Relaxed point defects in BeGeN2 (I-42d)

Each is one defect in a periodic cell, named by the atoms that it adds and removes. Nearby atoms may have rearranged, and its site needn't be the most stable one. Unless it was free, the lattice is the bulk crystal's, which may come from another functional.

One interstitial Ge atom (Be24Ge25N48, charge +2), loosely relaxed in r2SCAN:
97
Lattice="-6.2659 -6.2659 -4.2145 6.2659 -6.2659 -4.2145 4.1772 -4.1772 8.4291" pbc="T T T"
N 0.939 -11.49 -7.41
Be -0.013 -10.423 -6.385
N -1.078 -11.346 -5.323
N 1.007 -9.528 -5.295
Be -2.103 -10.418 -4.252
Be 2.05 -10.443 -4.25
Ge 4.107 -8.386 -4.279
Ge -4.113 -8.33 -4.312
Ge -0.008 -12.344 -4.236
Ge -0.016 -8.364 -4.248
N 5.222 -7.125 -3.311
N 3.039 -13.571 -3.201
N 1.141 -11.449 -3.157
N -1.148 -9.406 -3.191
N 2.915 -9.384 -3.238
N -3.056 -7.317 -3.18
N 1.124 -7.315 -3.21
N -1.152 -5.235 -3.189
N 3.009 -5.199 -3.216
Ge 5.904 -8.694 -2.495
Ge 4.21 -10.374 -2.287
Be 2.053 -8.358 -2.157
Ge -4.196 -6.27 -2.158
Ge -0.01 -6.29 -2.157
Be -2.106 -4.2 -2.154
Be 2.072 -4.164 -2.162
Be 2.12 -12.501 -2.139
Ge -0.005 -10.406 -2.105
Be -2.084 -8.361 -2.145
Ge 4.112 -6.202 -2.132
N 1.077 -13.453 -1.058
N 3.188 -11.518 -1.134
N -3.126 -9.319 -1.077
N 1.045 -9.289 -1.072
N -1.049 -7.425 -1.106
N 3.151 -7.416 -1.088
N -3.166 -5.153 -1.087
N 1.054 -5.162 -1.122
N -1.059 -3.233 -1.112
N 3.151 -3.221 -1.126
N 7.248 -7.388 -1.04
N 5.215 -9.378 -0.747
Be 4.167 -12.533 -0.066
Ge 2.109 -10.435 -0.055
Be 6.282 -8.356 -0.063
Ge -2.092 -6.293 -0.062
Be -0.006 -4.26 -0.111
Ge 2.108 -14.619 -0.024
Be 0.007 -12.509 -0.011
Ge -2.07 -10.451 -0.016
Be -4.068 -8.357 -0.016
Be 0.002 -8.357 -0.032
Ge 2.074 -6.284 -0.038
Ge 6.286 -10.655 0.069
Be 4.072 -8.365 0.059
N 1.104 -3.235 0.916
N 3.235 -13.568 0.996
N 0.968 -11.473 1.008
N -0.949 -9.396 1.022
N 7.336 -9.34 0.977
N 0.955 -7.322 1.019
N 5.243 -7.342 0.974
N -0.941 -5.296 0.98
N 3.252 -5.262 1.008
N 5.094 -11.567 1.08
N 3.198 -9.402 1.06
Ge 2.106 -12.522 2.045
Be -0.012 -6.3 2.045
Ge 6.246 -12.596 2.107
Be 0.008 -10.436 2.064
Be 4.155 -10.449 2.096
Be 8.37 -10.449 2.082
Ge 2.062 -8.363 2.094
Ge -2.077 -8.338 2.062
Be 4.182 -6.269 2.088
Ge 2.16 -4.23 2.091
Ge 6.279 -8.343 2.225
N -1.054 -11.397 3.126
N 3.122 -11.402 3.136
N 7.28 -11.393 3.092
N 1.03 -9.498 3.142
N 9.39 -9.466 3.091
N -1.04 -7.22 3.124
N 3.143 -7.23 3.121
N 1.058 -5.346 3.112
N 5.223 -5.317 3.126
N 5.198 -9.492 3.151
Be -2.085 -10.379 4.125
Be 6.245 -10.456 4.183
Be 2.084 -10.441 4.184
Ge -0.008 -8.359 4.182
Ge 4.152 -8.355 4.213
Be 2.107 -6.295 4.187
N 1.127 -7.32 5.234
N 5.3 -7.296 5.232
N 3.028 -5.213 5.232
Ge 4.162 -6.265 6.287

One interstitial Ge atom (Be24Ge25N48, charge +3, atomic moments summing to 0.6 μB), loosely relaxed in r2SCAN:
97
Lattice="-6.2659 -6.2659 -4.2145 6.2659 -6.2659 -4.2145 4.1772 -4.1772 8.4291" pbc="T T T"
N 0.943 -11.486 -7.415
Be -0.006 -10.423 -6.381
N -1.079 -11.346 -5.329
N 1.022 -9.524 -5.282
Be -2.104 -10.413 -4.251
Ge 4.125 -8.376 -4.284
Ge -4.102 -8.324 -4.324
Ge -0.028 -12.347 -4.239
Be 2.069 -10.442 -4.241
Ge -0.014 -8.361 -4.245
N 5.208 -7.12 -3.317
N 3.033 -13.574 -3.212
N 1.14 -11.46 -3.169
N -1.149 -9.403 -3.189
N 2.997 -9.385 -3.196
N -3.05 -7.316 -3.181
N 1.127 -7.321 -3.199
N -1.153 -5.234 -3.184
N 3 -5.196 -3.219
Ge 6.077 -8.508 -2.422
Ge 4.161 -10.446 -2.2
Ge -4.17 -6.245 -2.174
Be -2.098 -4.193 -2.151
Be 2.065 -4.159 -2.159
Be 2.096 -12.527 -2.142
Ge -0.009 -10.408 -2.111
Be -2.082 -8.357 -2.138
Be 2.062 -8.354 -2.144
Ge -0.009 -6.284 -2.15
Ge 4.093 -6.191 -2.131
N 1.067 -13.464 -1.061
N 3.146 -11.562 -1.103
N -3.124 -9.324 -1.078
N 1.047 -9.296 -1.077
N -1.049 -7.412 -1.09
N 3.139 -7.403 -1.087
N 7.21 -7.418 -1.093
N -3.163 -5.147 -1.078
N 1.046 -5.15 -1.11
N -1.053 -3.226 -1.098
N 3.152 -3.225 -1.125
N 5.21 -9.394 -0.883
Be 4.16 -12.556 -0.053
Ge -2.084 -6.275 -0.051
Be -0.008 -4.232 -0.098
Ge 2.105 -14.62 -0.023
Be -0.001 -12.517 -0.01
Ge 6.287 -10.677 0.035
Ge -2.068 -10.458 -0.014
Ge 2.084 -10.444 -0.039
Be -4.063 -8.382 -0.019
Be 0.001 -8.356 -0.032
Be 4.045 -8.36 0.027
Be 6.258 -8.376 -0.026
Ge 2.064 -6.275 -0.033
N 1.104 -3.226 0.915
N 3.235 -13.578 1.002
N 0.957 -11.483 1.016
N -0.947 -9.399 1.018
N 3.203 -9.405 1.041
N 7.301 -9.344 0.954
N 5.24 -7.374 0.953
N 0.949 -7.32 1.018
N 3.257 -5.262 1.005
N -0.947 -5.238 1.009
N 5.094 -11.561 1.065
Ge 2.108 -12.527 2.046
Be -0.005 -6.297 2.047
Ge 6.247 -12.595 2.104
Be 4.152 -10.452 2.092
Be 8.37 -10.46 2.082
Be 0.007 -10.435 2.065
Ge 2.066 -8.363 2.086
Ge -2.08 -8.344 2.053
Be 4.173 -6.272 2.093
Ge 2.169 -4.235 2.087
Ge 6.265 -8.356 2.239
N -1.053 -11.392 3.13
N 3.124 -11.404 3.132
N 7.279 -11.397 3.097
N 1.035 -9.497 3.137
N 9.381 -9.464 3.084
N -1.047 -7.217 3.115
N 3.146 -7.235 3.116
N 1.07 -5.356 3.1
N 5.223 -5.322 3.12
N 5.189 -9.506 3.155
Be -2.081 -10.367 4.108
Be 6.24 -10.463 4.188
Be 2.092 -10.438 4.179
Ge -0.003 -8.351 4.17
Ge 4.148 -8.358 4.214
Be 2.114 -6.301 4.186
N 1.13 -7.32 5.233
N 5.295 -7.298 5.232
N 3.027 -5.217 5.231
Ge 4.167 -6.261 6.288

N in place of one Be atom (Be23Ge24N49, charge +1), loosely relaxed in r2SCAN:
96
Lattice="-6.2659 -6.2659 -4.2145 6.2659 -6.2659 -4.2145 4.1772 -4.1772 8.4291" pbc="T T T"
N 1.004 -11.388 -7.268
Be 0.034 -10.421 -6.291
N -1.041 -11.374 -5.253
N 1.044 -9.465 -5.234
Ge 4.116 -8.401 -4.276
Ge 0.002 -12.53 -4.205
Be -2.101 -10.422 -4.196
Be 2.084 -10.449 -4.202
Ge -4.208 -8.317 -4.155
Ge -0.002 -8.335 -4.2
Be 2.072 -6.272 -4.217
N 5.337 -7.242 -3.345
N -1.141 -9.389 -3.156
N -1.143 -5.225 -3.159
N 3.04 -5.214 -3.155
N 3.051 -13.622 -3.118
N 1.139 -11.498 -3.149
N 3.039 -9.398 -3.149
N -3.058 -7.286 -3.146
N 1.132 -7.295 -3.146
Be 2.098 -12.545 -2.093
Ge 0.004 -10.438 -2.112
Ge 4.174 -10.446 -2.102
Be 6.34 -8.371 -2.088
Be -2.093 -8.348 -2.1
Be 2.095 -8.345 -2.113
Ge -0.01 -6.26 -2.097
Ge -4.189 -6.22 -2.089
Ge 4.205 -6.206 -2.12
Be -2.101 -4.199 -2.102
Be 2.063 -4.161 -2.095
N -3.134 -9.313 -1.056
N 1.047 -9.303 -1.057
N 5.229 -9.283 -1.082
N 3.182 -7.388 -1.094
N -1.053 -3.258 -1.051
N 1.085 -13.529 -1.045
N 3.126 -11.576 -1.044
N -1.049 -7.402 -1.046
N 7.313 -7.395 -1.048
N -3.118 -5.14 -1.008
N 1.045 -5.129 -1.048
N 3.074 -3.167 -1.043
Be 4.171 -12.526 0.003
Ge 2.077 -10.437 0.005
Ge 6.259 -10.441 -0.014
Be 0.009 -8.347 -0.015
Be 4.189 -8.349 -0.007
Ge -2.087 -6.284 0.026
Ge 2.106 -6.267 -0.017
Be -0.007 -4.194 0.008
Ge 2.11 -14.628 0.053
N 5.119 -11.479 1.037
N -0.95 -9.407 1.045
N 3.22 -9.394 1.046
N 0.965 -7.309 1.036
N 3.227 -5.22 1.049
N 3.222 -13.563 1.078
N 0.924 -11.479 1.077
N 7.398 -9.411 1.051
N 5.139 -7.315 1.06
N -0.955 -5.23 1.071
N 0.946 -3.134 1.064
Ge 2.077 -12.51 2.125
Ge 6.238 -12.542 2.09
Be 8.302 -10.504 2.057
Be -0.003 -10.374 2.101
Be 4.172 -10.441 2.101
Ge -2.035 -8.374 2.125
Ge 2.083 -8.354 2.104
Ge 6.27 -8.367 2.111
Be 0.004 -6.269 2.105
Be 4.181 -6.273 2.106
Ge 2.092 -4.191 2.112
N 7.273 -11.404 3.144
N 3.128 -11.385 3.167
N 9.413 -9.634 3.179
N 1.029 -9.484 3.163
N 5.22 -9.494 3.159
N -1.039 -7.231 3.178
N 3.13 -7.224 3.155
N 1.036 -5.315 3.154
N 5.235 -5.319 3.159
Be 2.079 -10.436 4.217
Ge 4.164 -8.371 4.202
Be 2.078 -6.273 4.2
Be 6.266 -6.273 4.224
Ge 4.179 -4.186 4.199
Be 2.092 -2.103 4.223
Ge -0.004 -8.364 4.261
N 3.033 -5.228 5.237
N 1.152 -7.293 5.273
N 5.302 -7.316 5.26
Ge 4.109 -6.318 6.279
N 5.047 -5.084 7.425
N 3.694 -4.649 7.956

N in place of one Be atom (Be23Ge24N49, charge +3), loosely relaxed in r2SCAN:
96
Lattice="-6.2659 -6.2659 -4.2145 6.2659 -6.2659 -4.2145 4.1772 -4.1772 8.4291" pbc="T T T"
N 0.834 -11.632 -7.511
Be -0.095 -10.406 -6.281
N -1.049 -11.389 -5.259
N 1.024 -9.518 -5.292
Ge 4.142 -8.373 -4.28
Be 2.072 -10.453 -4.226
Ge -0.01 -8.362 -4.213
N 6.249 -6.276 -4.213
N 5.407 -7.17 -3.304
N 1.144 -11.489 -3.159
N -1.14 -9.406 -3.161
N 3.069 -9.373 -3.165
N -3.045 -7.311 -3.166
N 1.13 -7.318 -3.171
N -1.144 -5.224 -3.16
N 3.02 -5.218 -3.16
N 3.037 -13.617 -3.134
Be 2.095 -12.535 -2.098
Ge 0.004 -10.443 -2.107
Ge 4.178 -10.447 -2.107
Be -2.076 -8.375 -2.098
Be 6.339 -8.405 -2.064
Be 2.088 -8.347 -2.121
Ge -4.176 -6.341 -2.086
Ge -0.007 -6.275 -2.114
Ge 4.152 -6.204 -2.089
Be -2.117 -4.218 -2.125
Be 2.049 -4.161 -2.089
N 1.074 -13.516 -1.05
N 3.125 -11.573 -1.053
N -3.142 -9.323 -1.055
N 1.048 -9.301 -1.066
N 5.233 -9.292 -1.078
N -1.056 -7.407 -1.059
N 3.164 -7.401 -1.087
N -3.176 -5.154 -1.073
N 1.036 -5.137 -1.059
N -1.063 -3.244 -1.058
N 3.085 -3.184 -1.057
N 7.295 -7.417 -1.039
Be -0.005 -12.518 0.013
Be 4.16 -12.509 -0.001
Ge 2.086 -10.427 -0.008
Ge 6.263 -10.442 0
Be 4.19 -8.355 -0.007
Be 0.01 -8.348 -0.027
Ge -2.099 -6.287 -0.003
Ge 2.089 -6.268 -0.014
Ge 6.263 -6.266 0.026
Be -0.012 -4.207 -0.002
Be 4.162 -4.167 0.03
Ge 2.085 -2.11 0.064
N 5.116 -11.477 1.044
N -0.957 -9.414 1.041
N 3.229 -9.394 1.044
N 0.956 -7.312 1.038
N -0.976 -5.232 1.042
N 3.221 -5.229 1.044
N 3.209 -13.562 1.075
N 0.932 -11.47 1.067
N 7.414 -9.415 1.08
N 5.135 -7.318 1.058
N 0.939 -3.15 1.066
Ge 2.072 -12.493 2.125
Ge 6.219 -12.544 2.087
Be 8.298 -10.533 2.064
Be 0.042 -10.358 2.05
Be 4.172 -10.432 2.108
Ge -2.035 -8.351 2.086
Ge 6.261 -8.363 2.113
Ge 2.107 -8.342 2.085
Be 0.002 -6.259 2.085
Be 4.18 -6.272 2.107
Ge 2.09 -4.212 2.114
N 7.284 -11.408 3.139
N 1.048 -9.496 3.137
N 3.135 -11.391 3.166
N 5.215 -9.477 3.174
N -1.059 -7.219 3.161
N 3.126 -7.219 3.165
N 1.026 -5.323 3.161
N 5.23 -5.323 3.159
N -1.202 -11.298 3.301
N 9.519 -9.598 3.296
Ge 0.009 -8.357 4.143
Be 2.102 -10.438 4.209
Be 6.233 -10.448 4.209
Ge 4.165 -8.35 4.223
Be 2.064 -6.288 4.185
Ge 4.174 -4.195 4.194
Be 2.093 -2.122 4.237
Ge 8.332 -8.332 4.278
N 1.079 -7.361 5.271
N 5.301 -7.274 5.298
N 3.015 -5.228 5.255
Ge 4.098 -6.286 6.302

N in place of one Be atom (Be23Ge24N49, charge -1), loosely relaxed in r2SCAN:
96
Lattice="-6.2659 -6.2659 -4.2145 6.2659 -6.2659 -4.2145 4.1772 -4.1772 8.4291" pbc="T T T"
N 0.83 -11.572 -7.193
Be -0.048 -10.419 -6.214
N 1.043 -9.473 -5.245
N -1.052 -11.358 -5.12
Ge 4.262 -8.282 -4.255
Ge 0.014 -12.531 -4.163
Be -2.095 -10.427 -4.154
Be 2.11 -10.411 -4.223
Ge -0.004 -8.337 -4.203
N 5.837 -5.868 -3.372
N 3.057 -13.529 -3.226
N 1.169 -11.466 -3.154
N 3.105 -9.337 -3.193
N -3.05 -7.318 -3.164
N 1.147 -7.299 -3.167
N -1.131 -5.226 -3.179
N 3.059 -5.236 -3.173
N -1.128 -9.376 -3.134
N 5.396 -7.267 -3.022
Be 2.11 -12.547 -2.109
Ge 0.016 -10.436 -2.105
Ge 4.185 -10.431 -2.14
Be -2.084 -8.354 -2.104
Be 6.311 -8.369 -2.058
Be 2.123 -8.325 -2.118
Ge -4.159 -6.326 -2.055
Ge 0.014 -6.253 -2.12
Be -2.095 -4.172 -2.141
Be 2.106 -4.178 -2.135
Ge 4.204 -6.171 -2.041
N 3.16 -11.576 -1.079
N -3.134 -9.313 -1.057
N 1.08 -9.302 -1.073
N 5.21 -9.307 -1.075
N -1.032 -7.386 -1.071
N -3.129 -5.111 -1.083
N 1.053 -5.123 -1.06
N -1.027 -3.213 -1.088
N 1.071 -13.5 -1.047
N 3.14 -7.375 -1.038
N 7.314 -7.418 -1.007
N 3.157 -3.247 -1.05
Be 4.175 -12.561 -0.011
Ge 2.114 -10.452 -0.022
Ge 6.227 -10.462 -0.025
Be 0.012 -8.363 -0.025
Be 4.182 -8.346 0.001
Ge 2.081 -6.262 0.009
Ge -2.072 -6.241 -0.028
Be 0.011 -4.162 -0.016
Ge 2.076 -2.082 -0.04
N 0.985 -11.503 1.01
N 5.121 -11.511 1.044
N -0.933 -9.407 0.999
N 3.232 -9.404 1.045
N 7.349 -9.417 0.983
N 0.946 -7.32 1.048
N -0.939 -5.214 1.035
N 3.244 -13.598 1.053
N 5.142 -7.325 1.072
N 3.207 -5.223 1.076
N 0.958 -3.125 1.054
Be 8.33 -10.442 2.001
Ge -2.108 -8.37 2.028
Ge 2.089 -12.558 2.08
Ge 6.264 -12.549 2.097
Be 0.006 -10.479 2.066
Be 4.181 -10.456 2.099
Ge 2.08 -8.372 2.097
Ge 6.304 -8.368 2.115
Be -0.008 -6.288 2.102
Be 4.18 -6.278 2.107
Ge 2.075 -4.177 2.113
N 9.23 -9.392 2.834
N -0.949 -11.454 3.051
N 7.324 -11.397 3.127
N 1.04 -9.52 3.14
N 5.232 -9.511 3.146
N -1.069 -7.262 3.14
N 3.127 -7.242 3.144
N 1.021 -5.329 3.145
N 5.233 -5.319 3.14
N 3.125 -11.409 3.15
Be 2.082 -10.452 4.201
Be 6.286 -10.447 4.207
Ge -0.084 -8.451 4.184
Ge 8.459 -8.462 4.175
Ge 4.19 -8.368 4.192
Be 2.066 -6.305 4.185
Be 6.296 -6.296 4.185
Ge 4.178 -4.198 4.198
Be 2.09 -2.101 4.224
N 1.07 -7.372 5.237
N 5.323 -7.333 5.232
N 3.032 -5.268 5.211
Ge 4.212 -6.248 6.292

N in place of one Be atom (Be23Ge24N49, charge -3), loosely relaxed in r2SCAN:
96
Lattice="-6.2659 -6.2659 -4.2145 6.2659 -6.2659 -4.2145 4.1772 -4.1772 8.4291" pbc="T T T"
N 0.985 -11.235 -7.296
Be -0.019 -10.343 -6.241
N -1.029 -11.419 -5.255
N 1.028 -9.463 -5.215
Be 2.067 -10.455 -4.216
Ge 4.194 -8.356 -4.213
Ge -0.007 -8.323 -4.183
Be -2.103 -6.253 -4.196
Be 2.137 -6.267 -4.211
N 3.068 -13.585 -3.157
N 1.132 -11.504 -3.159
N -1.132 -9.399 -3.151
N 2.994 -9.424 -3.192
N -3.063 -7.315 -3.164
N -1.123 -5.219 -3.163
N 1.142 -7.296 -3.136
N 3.095 -5.26 -3.141
N 5.235 -7.504 -3.026
Ge 4.138 -10.455 -2.155
Be 2.102 -12.593 -2.074
Ge 0.004 -10.462 -2.103
Be -2.098 -8.354 -2.104
Be 2.093 -8.364 -2.1
Be 6.239 -8.41 -2.096
Ge -4.232 -6.258 -2.145
Ge 0.001 -6.255 -2.09
Ge 4.224 -6.324 -2.112
Be -2.084 -4.172 -2.113
Be 2.141 -4.199 -2.128
N 3.137 -11.579 -1.06
N 5.165 -9.368 -1.07
N -3.114 -9.317 -1.058
N -1.046 -7.401 -1.057
N 7.308 -7.418 -1.068
N -3.152 -5.133 -1.088
N -1.039 -3.236 -1.064
N 1.077 -13.462 -0.979
N 1.039 -9.317 -1.045
N 3.132 -7.422 -1.018
N 1.061 -5.133 -1.047
N 3.167 -3.254 -1.035
Ge 6.195 -10.508 -0.065
Be 0.034 -12.561 -0.004
Be 4.165 -12.528 0.018
Ge 2.099 -10.46 -0.007
Ge -2.078 -10.436 0.027
Be -0.026 -8.363 0.025
Be 4.196 -8.379 0.021
Ge -2.127 -6.289 0.004
Ge 2.102 -6.279 0.001
Ge 6.274 -6.299 0.009
Be -0.001 -4.179 -0.006
Be 4.194 -4.196 -0.007
Ge 2.068 -2.107 -0.018
N 4.166 -15.693 0.073
Ge 2.343 -14.791 0.061
N 7.304 -9.453 0.88
N 0.965 -11.466 1.049
N 0.955 -7.322 1.047
N -0.963 -5.215 1.015
N 3.23 -13.483 1.131
N 5.118 -11.515 1.069
N -0.958 -9.404 1.089
N 3.227 -9.417 1.064
N 5.178 -7.352 1.084
N 3.242 -5.243 1.06
N 0.966 -3.168 1.062
Be 8.237 -10.522 1.949
Ge 6.254 -12.555 2.119
Ge 2.067 -12.506 2.126
Be -0.008 -10.467 2.111
Be 4.202 -10.446 2.119
Ge 2.089 -8.369 2.104
Ge 6.426 -8.391 2.143
Be -0.017 -6.264 2.071
Be 4.214 -6.298 2.109
Ge 2.107 -4.19 2.113
Ge -2.117 -8.505 2.308
N 8.843 -9.305 2.675
N -0.911 -11.52 3.033
N 3.149 -7.248 3.147
N -1.028 -7.137 3.132
N 1.052 -5.346 3.126
N 3.122 -11.364 3.198
N 7.293 -11.439 3.15
N 1.034 -9.471 3.177
N 5.271 -9.513 3.152
N 5.22 -5.311 3.168
Ge 4.218 -8.38 4.192
Ge 0.019 -8.259 4.179
Be 2.116 -6.275 4.197
Be 2.1 -2.106 4.219
N 3.055 -5.27 5.221
N 5.324 -7.351 5.252
N 1.171 -7.276 5.267
Ge 4.2 -6.276 6.321

N in place of one Be atom (Be23Ge24N49, charge -5), loosely relaxed in r2SCAN:
96
Lattice="-6.2659 -6.2659 -4.2145 6.2659 -6.2659 -4.2145 4.1772 -4.1772 8.4291" pbc="T T T"
N 1.04 -11.123 -7.405
Be 0.012 -10.326 -6.287
N -1.01 -11.417 -5.271
N 1.035 -9.48 -5.211
Be -2.065 -10.462 -4.225
Be 2.076 -10.46 -4.223
Ge 4.188 -8.357 -4.22
Ge 0.013 -8.343 -4.176
Be -2.105 -6.337 -4.206
Be 2.142 -6.265 -4.209
N 3.042 -13.593 -3.161
N 1.136 -11.499 -3.162
N 2.991 -9.418 -3.192
N -1.122 -5.223 -3.174
N -1.124 -9.409 -3.145
N -3.06 -7.361 -3.131
N 1.144 -7.297 -3.124
N 3.096 -5.257 -3.131
N 5.237 -7.502 -3.039
Ge -4.234 -6.206 -2.215
Be 2.105 -12.589 -2.066
Ge 0.017 -10.463 -2.094
Ge 4.125 -10.454 -2.141
Be -2.111 -8.365 -2.093
Be 2.093 -8.359 -2.091
Be 6.239 -8.403 -2.103
Ge 4.232 -6.322 -2.116
Ge -0.009 -6.249 -2.09
Be -2.094 -4.17 -2.095
Be 2.14 -4.191 -2.12
N 5.153 -9.359 -1.064
N -3.112 -9.333 -1.053
N -1.067 -7.398 -1.067
N 7.314 -7.395 -1.105
N -3.157 -5.137 -1.089
N 1.061 -5.119 -1.058
N 1.078 -13.467 -0.985
N 3.105 -11.542 -1.04
N 1.034 -9.305 -1.047
N 3.144 -7.415 -1.027
N -1.042 -3.254 -1.047
N 3.171 -3.25 -1.027
Ge 6.191 -10.511 -0.075
Be 0.044 -12.569 -0.011
Be 4.145 -12.526 0.012
Ge -2.068 -10.437 0.042
Ge 2.094 -10.403 0.049
Be -4.164 -8.361 -0.013
Be -0.032 -8.347 0.015
Ge -2.151 -6.299 0.009
Ge 2.093 -6.29 -0.008
Ge 6.291 -6.299 -0.003
Be -0.006 -4.181 -0.001
Ge 2.063 -2.1 -0.019
N 4.208 -15.641 0.081
Ge 2.348 -14.789 0.073
Be 4.162 -8.373 0.062
N 7.303 -9.449 0.865
N 0.955 -11.502 1.016
N 0.91 -7.291 0.959
N -0.989 -5.202 1.005
N 3.216 -13.471 1.138
N 5.118 -11.507 1.07
N -0.953 -9.411 1.104
N 3.178 -9.353 1.129
N 5.198 -7.347 1.073
N 3.244 -5.247 1.05
N 0.965 -3.174 1.063
Be 8.235 -10.518 1.951
Ge 6.253 -12.566 2.12
Ge 2.062 -12.485 2.137
Be -0.006 -10.545 2.131
Be 4.18 -10.422 2.125
Ge 6.434 -8.392 2.138
Be -0.044 -6.286 2.06
Be 4.238 -6.31 2.116
Ge 2.106 -4.2 2.112
Ge 1.899 -8.279 2.29
Ge -2.1 -8.542 2.375
N 8.825 -9.317 2.691
N -0.967 -11.559 3.036
N 5.291 -9.524 3.148
N -1.127 -7.096 3.113
N 1.044 -5.341 3.118
N 3.171 -11.399 3.204
N 7.281 -11.432 3.164
N 1.034 -9.803 3.181
N 3.252 -7.217 3.158
N 5.234 -5.303 3.172
Ge 0.248 -8.134 3.984
Ge 4.235 -8.384 4.176
Be 2.126 -6.306 4.192
N 3.055 -5.265 5.224
N 5.335 -7.364 5.257
N 1.215 -7.248 5.367
Ge 4.179 -6.31 6.309

N in place of one Be atom (Be23Ge24N49, charge +2, atomic moments summing to 0.8 μB), loosely relaxed in r2SCAN:
96
Lattice="-6.2659 -6.2659 -4.2145 6.2659 -6.2659 -4.2145 4.1772 -4.1772 8.4291" pbc="T T T"
N 0.882 -11.716 -7.469
Be -0.089 -10.428 -6.3
N -1.046 -11.392 -5.266
N 1.023 -9.52 -5.303
Ge 4.165 -8.358 -4.271
Be 2.076 -10.443 -4.234
Ge -0.007 -8.367 -4.22
Be -2.071 -6.27 -4.218
N 3.023 -13.557 -3.185
N 1.134 -11.472 -3.171
N -1.137 -9.407 -3.163
N 3.068 -9.369 -3.174
N -3.014 -7.328 -3.15
N 1.131 -7.32 -3.176
N 5.466 -7.256 -3.221
N -1.136 -5.224 -3.16
N 3.034 -5.216 -3.177
Be 2.074 -12.516 -2.116
Ge -0.001 -10.441 -2.104
Ge 4.17 -10.447 -2.113
Be -2.065 -8.379 -2.089
Be 6.326 -8.407 -2.066
Be 2.09 -8.346 -2.124
Ge -4.138 -6.347 -2.063
Ge 0 -6.277 -2.114
Ge 4.175 -6.207 -2.116
Be -2.112 -4.209 -2.128
Be 2.068 -4.168 -2.095
N 1.007 -13.45 -1.059
N 3.119 -11.572 -1.055
N 1.047 -9.302 -1.06
N 5.218 -9.3 -1.081
N -1.045 -7.405 -1.053
N 3.165 -7.392 -1.1
N -3.152 -5.137 -1.072
N 1.043 -5.139 -1.06
N -1.057 -3.242 -1.052
N 3.117 -3.212 -1.058
N -3.14 -9.322 -1.047
N 7.302 -7.419 -1.039
Be -0.021 -12.507 0.004
Be 4.159 -12.527 -0.004
Ge 2.082 -10.432 0
Ge 6.244 -10.445 -0.008
Be 0.006 -8.352 -0.007
Be 8.344 -8.371 0.012
Be 4.184 -8.349 -0.016
Ge -2.085 -6.267 -0.004
Ge 2.095 -6.271 -0.016
Ge 6.264 -6.264 0.012
Be 0.002 -4.204 0.007
Be 4.173 -4.179 0.021
Ge 2.127 -2.148 0.078
N 0.131 -0.169 0.158
N 3.206 -13.583 1.05
N 5.112 -11.485 1.047
N 3.228 -9.393 1.044
N 7.364 -9.394 1.037
N 0.964 -7.314 1.045
N 5.12 -7.303 1.044
N 3.223 -5.231 1.048
N 0.927 -11.471 1.077
N -0.969 -9.404 1.065
N -0.962 -5.227 1.052
N 0.96 -3.169 1.081
Ge 2.08 -12.515 2.108
Ge 6.232 -12.544 2.086
Be 0.032 -10.362 2.077
Be 4.172 -10.434 2.109
Be 8.297 -10.44 2.068
Ge -2.116 -8.332 2.071
Ge 2.108 -8.345 2.098
Ge 6.247 -8.343 2.103
Be -0.001 -6.273 2.097
Be 4.177 -6.265 2.107
Ge 2.095 -4.222 2.133
N 9.24 -9.391 3.022
N 7.291 -11.405 3.142
N 1.05 -9.5 3.148
N 3.134 -11.401 3.159
N 5.215 -9.471 3.173
N -1.074 -7.238 3.159
N 3.128 -7.216 3.171
N 1.025 -5.334 3.172
N 5.214 -5.306 3.162
N -1.148 -11.36 3.38
Be 6.246 -10.444 4.204
Ge -0.023 -8.385 4.151
Ge 4.173 -8.34 4.231
Ge 8.31 -8.315 4.2
Be 2.063 -6.292 4.205
Ge 4.17 -4.186 4.216
N 1.072 -7.372 5.262
N 5.301 -7.265 5.312
N 3.016 -5.225 5.273
Ge 4.113 -6.262 6.336
